Relaxed structures: Fm-3m Pd(111) on P63/mmc CuS(0001)

13 cells of Pd(111) on 7 of CuS(0001), with [4-1-3] along [5-4-10]; the film is strained by +0.0% and +0.0% in the plane and +0.2% along its normal. The learned potential PET-MAD placed the film on the substrate, for up to three pairs of terminations. DFT then relaxed up to 6 Å on each side of the interface, with the rest of the substrate held and the rest of the film rigid, and the same atoms of each slab alone.

The interface (Cu42Pd78S42), relaxed in r2SCAN+rVV10:
162
Lattice="-1.8775 9.7557 0 -7.5099 -6.5038 0 0 0 40.32" pbc="T T F"
Cu -7.535 -4.348 6.749
Cu -5.657 -1.096 6.749
Cu -1.903 -1.096 6.749
Cu -7.535 2.156 6.749
Cu -3.78 2.156 6.749
Cu -5.657 5.407 6.749
Cu -1.903 5.407 6.749
S -5.656 -3.265 6.948
S -7.534 -0.014 6.948
S -3.779 -0.014 6.948
S -0.024 -0.013 6.948
S -5.656 3.238 6.948
S -1.901 3.238 6.948
S -3.779 6.49 6.948
S -5.655 -3.251 9.134
S -7.533 0.001 9.134
S -3.778 0.001 9.134
S -0.023 0.001 9.134
S -5.655 3.253 9.134
S -1.9 3.253 9.134
S -3.778 6.505 9.134
Cu -7.534 -2.167 9.822
Cu -3.779 -2.167 9.822
Cu -5.657 1.084 9.822
Cu -1.902 1.084 9.822
Cu -7.534 4.336 9.822
Cu -3.779 4.336 9.822
Cu -1.902 7.588 9.822
Cu -7.51 -4.336 12.129
S -7.51 -2.168 12.129
S -3.755 -2.168 12.129
Cu -5.632 -1.084 12.129
Cu -1.877 -1.084 12.129
S -5.632 1.084 12.129
S -1.877 1.084 12.129
Cu -7.51 2.168 12.129
Cu -3.755 2.168 12.129
S -7.51 4.336 12.129
S -3.755 4.336 12.129
Cu -5.632 5.42 12.129
Cu -1.877 5.42 12.129
S -1.877 7.588 12.129
Cu -7.51 -2.168 14.452
Cu -3.755 -2.168 14.452
Cu -5.632 1.084 14.452
Cu -1.877 1.084 14.452
Cu -7.51 4.336 14.452
Cu -3.755 4.336 14.452
Cu -1.877 7.588 14.452
S -5.632 -3.252 15.148
S -7.51 0 15.148
S -3.755 0 15.148
S 0 0 15.148
S -5.632 3.252 15.148
S -1.877 3.252 15.148
S -3.755 6.504 15.148
S -3.767 -0.066 17.239
S -7.541 0.011 17.237
S -5.581 3.24 17.232
S -5.644 -3.285 17.261
S -0.006 -0.004 17.262
S -1.866 3.236 17.267
S -3.758 6.488 17.282
Cu -5.711 -1.113 17.856
Cu -3.721 2.074 17.878
Cu -7.462 2.21 17.851
Cu -1.87 -1.127 18.031
Cu -5.63 5.406 17.986
Cu -1.897 5.414 18.006
Cu -7.521 -4.352 18.069
Cu -7.727 4.173 19.946
Cu -7.131 -2.023 19.979
Cu -5.661 1.295 20.044
Cu -2.039 1.608 19.956
S -5.275 -0.895 20.084
S -7.763 2.001 20.093
S -3.936 2.675 20.073
Cu -3.31 -2.178 20.222
Cu -3.834 5.022 20.166
Cu -2.337 7.42 20.198
S -1.807 -0.583 20.35
S -5.97 5.508 20.311
S -1.657 5.329 20.362
S -7.506 -4.168 20.485
Pd -5.763 -0.324 22.308
Pd -4.205 2.006 22.294
Pd -7.004 2.185 22.301
Pd -4.66 -2.832 22.443
Pd -3.056 -0.531 22.414
Pd -8.532 -0.057 22.409
Pd -2.592 4.23 22.423
Pd -5.398 4.459 22.389
Pd -3.791 6.701 22.437
Pd -2.234 8.976 22.424
Pd -6.265 -5.079 22.495
Pd -7.356 -2.545 22.521
Pd -1.491 1.74 22.506
Pd -5.653 1.293 24.539
Pd -4.497 -1.218 24.645
Pd -8.409 1.543 24.631
Pd -4.058 3.549 24.623
Pd -6.813 3.768 24.643
Pd -6.077 -3.475 24.746
Pd -1.767 -1.462 24.706
Pd -7.219 -0.947 24.665
Pd -0.181 0.786 24.738
Pd -2.93 1.053 24.656
Pd -1.319 3.306 24.742
Pd -2.467 5.802 24.706
Pd -5.219 6.027 24.706
Pd -7.523 -4.153 26.948
Pd -3.2 -2.154 26.926
Pd -5.928 -1.892 26.923
Pd -1.622 0.104 26.931
Pd -4.36 0.354 26.874
Pd -7.079 0.616 26.876
Pd -2.766 2.603 26.916
Pd -5.494 2.84 26.867
Pd -8.24 3.093 26.915
Pd -1.151 4.87 26.932
Pd -3.903 5.093 26.921
Pd -6.649 5.33 26.928
Pd -2.317 7.365 26.924
Pd -6.205 -5.098 29.154
Pd -4.616 -2.847 29.154
Pd -7.36 -2.596 29.154
Pd -3.027 -0.595 29.154
Pd -5.771 -0.345 29.154
Pd -8.515 -0.095 29.154
Pd -1.439 1.656 29.154
Pd -4.183 1.906 29.154
Pd -6.927 2.156 29.154
Pd -2.594 4.157 29.154
Pd -5.338 4.408 29.154
Pd -3.749 6.659 29.154
Pd -2.161 8.91 29.154
Pd -7.648 -5.768 31.382
Pd -6.059 -3.517 31.382
Pd -4.471 -1.265 31.382
Pd -7.215 -1.015 31.382
Pd -2.882 0.986 31.382
Pd -5.626 1.236 31.382
Pd -8.37 1.486 31.382
Pd -1.293 3.237 31.382
Pd -4.037 3.487 31.382
Pd -6.781 3.737 31.382
Pd -2.449 5.739 31.382
Pd -5.193 5.989 31.382
Pd -3.604 8.24 31.382
Pd -7.502 -4.181 33.638
Pd -3.169 -2.18 33.638
Pd -5.913 -1.93 33.638
Pd -1.58 0.071 33.638
Pd -4.324 0.322 33.638
Pd -7.068 0.572 33.638
Pd -2.736 2.573 33.638
Pd -5.48 2.823 33.638
Pd -8.224 3.073 33.638
Pd -1.147 4.824 33.638
Pd -3.891 5.074 33.638
Pd -6.635 5.324 33.638
Pd -2.302 7.326 33.638

The strained slab of Fm-3m Pd(111) alone (Pd78), relaxed in r2SCAN+rVV10:
78
Lattice="-1.8775 9.7557 0 -7.5099 -6.5038 0 0 0 25.6" pbc="T T F"
Pd -6.233 -5.037 7.206
Pd -4.647 -2.786 7.204
Pd -7.393 -2.537 7.207
Pd -3.056 -0.537 7.207
Pd -5.803 -0.288 7.208
Pd -8.546 -0.036 7.206
Pd -1.471 1.716 7.209
Pd -4.215 1.963 7.207
Pd -6.956 2.214 7.208
Pd -2.626 4.217 7.206
Pd -5.368 4.467 7.205
Pd -3.779 6.72 7.206
Pd -2.187 8.97 7.206
Pd -6.09 -3.455 9.461
Pd -1.758 -1.454 9.46
Pd -4.502 -1.204 9.462
Pd -7.247 -0.954 9.464
Pd -0.168 0.795 9.462
Pd -2.913 1.047 9.464
Pd -5.656 1.297 9.464
Pd -8.401 1.545 9.463
Pd -1.324 3.298 9.464
Pd -4.069 3.549 9.46
Pd -6.812 3.797 9.462
Pd -2.482 5.799 9.462
Pd -5.225 6.051 9.46
Pd -7.534 -4.126 11.686
Pd -3.203 -2.125 11.685
Pd -5.947 -1.875 11.686
Pd -1.613 0.127 11.685
Pd -4.357 0.376 11.686
Pd -7.101 0.628 11.687
Pd -2.769 2.629 11.687
Pd -5.512 2.878 11.686
Pd -8.257 3.129 11.686
Pd -1.181 4.879 11.686
Pd -3.925 5.129 11.687
Pd -6.669 5.38 11.685
Pd -2.336 7.38 11.686
Pd -6.236 -5.045 13.912
Pd -4.647 -2.794 13.912
Pd -7.391 -2.544 13.912
Pd -3.059 -0.543 13.912
Pd -5.803 -0.293 13.912
Pd -8.547 -0.042 13.912
Pd -1.47 1.709 13.912
Pd -4.214 1.959 13.912
Pd -6.958 2.209 13.912
Pd -2.625 4.21 13.912
Pd -5.369 4.46 13.912
Pd -3.781 6.712 13.912
Pd -2.192 8.963 13.912
Pd -6.09 -3.464 16.14
Pd -1.758 -1.463 16.14
Pd -4.502 -1.213 16.14
Pd -7.246 -0.963 16.14
Pd -0.169 0.788 16.14
Pd -2.913 1.038 16.14
Pd -5.657 1.289 16.14
Pd -8.401 1.539 16.14
Pd -1.325 3.29 16.14
Pd -4.069 3.54 16.14
Pd -6.813 3.79 16.14
Pd -2.48 5.791 16.14
Pd -5.224 6.041 16.14
Pd -7.533 -4.128 18.396
Pd -3.2 -2.127 18.396
Pd -5.944 -1.877 18.396
Pd -1.612 0.124 18.396
Pd -4.356 0.374 18.396
Pd -7.1 0.624 18.396
Pd -2.767 2.626 18.396
Pd -5.511 2.876 18.396
Pd -8.255 3.126 18.396
Pd -1.178 4.877 18.396
Pd -3.922 5.127 18.396
Pd -6.666 5.377 18.396
Pd -2.334 7.378 18.396

The interface (Cu42Pd78S42), relaxed in r2SCAN+rVV10:
162
Lattice="-1.8775 9.7557 0 -7.5099 -6.5038 0 0 0 40.32" pbc="T T F"
Cu -7.516 -4.341 6.53
S -7.516 -2.173 6.545
S -3.761 -2.173 6.545
Cu -5.638 -1.089 6.53
Cu -1.883 -1.089 6.53
S -5.638 1.079 6.545
S -1.883 1.079 6.545
Cu -7.516 2.163 6.53
Cu -3.761 2.163 6.53
S -7.516 4.331 6.545
S -3.761 4.331 6.545
Cu -5.638 5.415 6.53
Cu -1.883 5.415 6.53
S -1.883 7.582 6.545
Cu -7.507 -2.171 8.821
Cu -3.752 -2.171 8.821
Cu -5.629 1.081 8.821
Cu -1.874 1.081 8.821
Cu -7.507 4.333 8.821
Cu -3.752 4.333 8.821
Cu -1.874 7.585 8.821
S -5.631 -3.256 9.561
S -7.508 -0.004 9.561
S -3.753 -0.004 9.561
S -9.386 3.248 9.561
S -5.631 3.248 9.561
S -1.876 3.248 9.561
S -3.753 6.5 9.561
S -5.632 -3.252 11.658
S -7.51 0 11.658
S -3.755 0 11.658
S 0 0 11.658
S -5.632 3.252 11.658
S -1.877 3.252 11.658
S -3.755 6.504 11.658
Cu -7.51 -4.336 12.353
Cu -5.632 -1.084 12.353
Cu -1.877 -1.084 12.353
Cu -7.51 2.168 12.353
Cu -3.755 2.168 12.353
Cu -5.632 5.42 12.353
Cu -1.877 5.42 12.353
S -7.51 -4.336 14.677
Cu -7.51 -2.168 14.677
Cu -3.755 -2.168 14.677
S -5.632 -1.084 14.677
S -1.877 -1.084 14.677
Cu -5.632 1.084 14.677
Cu -1.877 1.084 14.677
S -7.51 2.168 14.677
S -3.755 2.168 14.677
Cu -7.51 4.336 14.677
Cu -3.755 4.336 14.677
S -5.632 5.42 14.677
S -1.877 5.42 14.677
Cu -1.877 7.588 14.677
Cu -7.469 -4.35 16.998
Cu -5.615 -1.058 17.014
Cu -1.854 -1.067 17.012
Cu -7.502 2.19 17.028
Cu -3.771 2.18 16.993
Cu -5.632 5.454 17.008
Cu -1.844 5.488 16.998
S -1.857 3.279 17.568
S -7.502 -6.486 17.706
S -5.633 -3.229 17.716
S -7.482 0.019 17.707
S -3.732 0.033 17.705
S -5.609 3.288 17.682
S -3.734 6.515 17.703
S -1.876 3.27 19.668
S -5.654 -3.268 19.872
S -7.495 -0.035 19.922
S -3.766 0.042 19.855
S -0.055 0.042 19.936
S -5.573 3.303 19.866
S -3.717 6.51 19.858
Cu -3.747 -2.159 20.234
Cu -5.662 1.149 20.438
Cu -7.494 4.275 20.429
Cu -1.829 7.622 20.435
Cu -7.602 -2.257 20.525
Cu -1.933 1.228 20.532
Cu -3.621 4.32 20.54
Pd -8.888 3.076 22.427
Pd -7.681 0.572 22.456
Pd -0.615 2.363 22.535
Pd -3.374 2.542 22.521
Pd -6.127 2.853 22.458
Pd -1.813 4.842 22.53
Pd -5.415 -4.35 22.674
Pd -6.505 -1.872 22.715
Pd -2.213 0.001 22.684
Pd -4.909 0.294 22.683
Pd -4.605 5.092 22.691
Pd -3.003 7.285 22.654
Pd -3.818 -2.18 22.762
Pd -7.899 -0.958 24.842
Pd -0.745 0.775 24.831
Pd -6.289 1.258 24.815
Pd -9.015 1.529 24.8
Pd -1.946 3.264 24.817
Pd -4.695 3.464 24.838
Pd -7.423 3.747 24.807
Pd -6.723 -3.478 24.902
Pd -3.505 1.014 24.891
Pd -3.107 5.745 24.889
Pd -2.358 -1.492 24.954
Pd -5.123 -1.231 24.968
Pd -5.846 5.993 24.958
Pd -6.855 -5.046 27.102
Pd -8.035 -2.528 27.104
Pd -0.928 -0.774 27.111
Pd -3.686 -0.532 27.148
Pd -6.457 -0.28 27.117
Pd -2.084 1.717 27.099
Pd -4.853 1.947 27.101
Pd -7.593 2.21 27.072
Pd -3.262 4.197 27.101
Pd -6.001 4.434 27.117
Pd -1.676 6.48 27.099
Pd -4.409 6.709 27.149
Pd -5.286 -2.796 27.152
Pd -5.439 -4.342 29.353
Pd -3.851 -2.09 29.353
Pd -6.595 -1.84 29.353
Pd -2.262 0.161 29.353
Pd -5.006 0.411 29.353
Pd -7.75 0.661 29.353
Pd -0.673 2.412 29.353
Pd -3.417 2.663 29.353
Pd -6.161 2.913 29.353
Pd -8.905 3.163 29.353
Pd -1.829 4.914 29.353
Pd -4.573 5.164 29.353
Pd -2.984 7.415 29.353
Pd -6.736 -3.425 31.581
Pd -2.403 -1.424 31.581
Pd -5.147 -1.174 31.581
Pd -7.891 -0.924 31.581
Pd -0.815 0.827 31.581
Pd -3.559 1.077 31.581
Pd -6.303 1.328 31.581
Pd -9.047 1.578 31.581
Pd -1.97 3.329 31.581
Pd -4.714 3.579 31.581
Pd -7.458 3.829 31.581
Pd -3.126 5.83 31.581
Pd -5.87 6.081 31.581
Pd -6.882 -5.006 33.837
Pd -5.293 -2.755 33.837
Pd -8.037 -2.505 33.837
Pd -0.961 -0.754 33.837
Pd -3.705 -0.504 33.837
Pd -6.449 -0.254 33.837
Pd -2.116 1.748 33.837
Pd -4.86 1.998 33.837
Pd -7.604 2.248 33.837
Pd -3.271 4.249 33.837
Pd -6.015 4.499 33.837
Pd -1.683 6.5 33.837
Pd -4.427 6.75 33.837
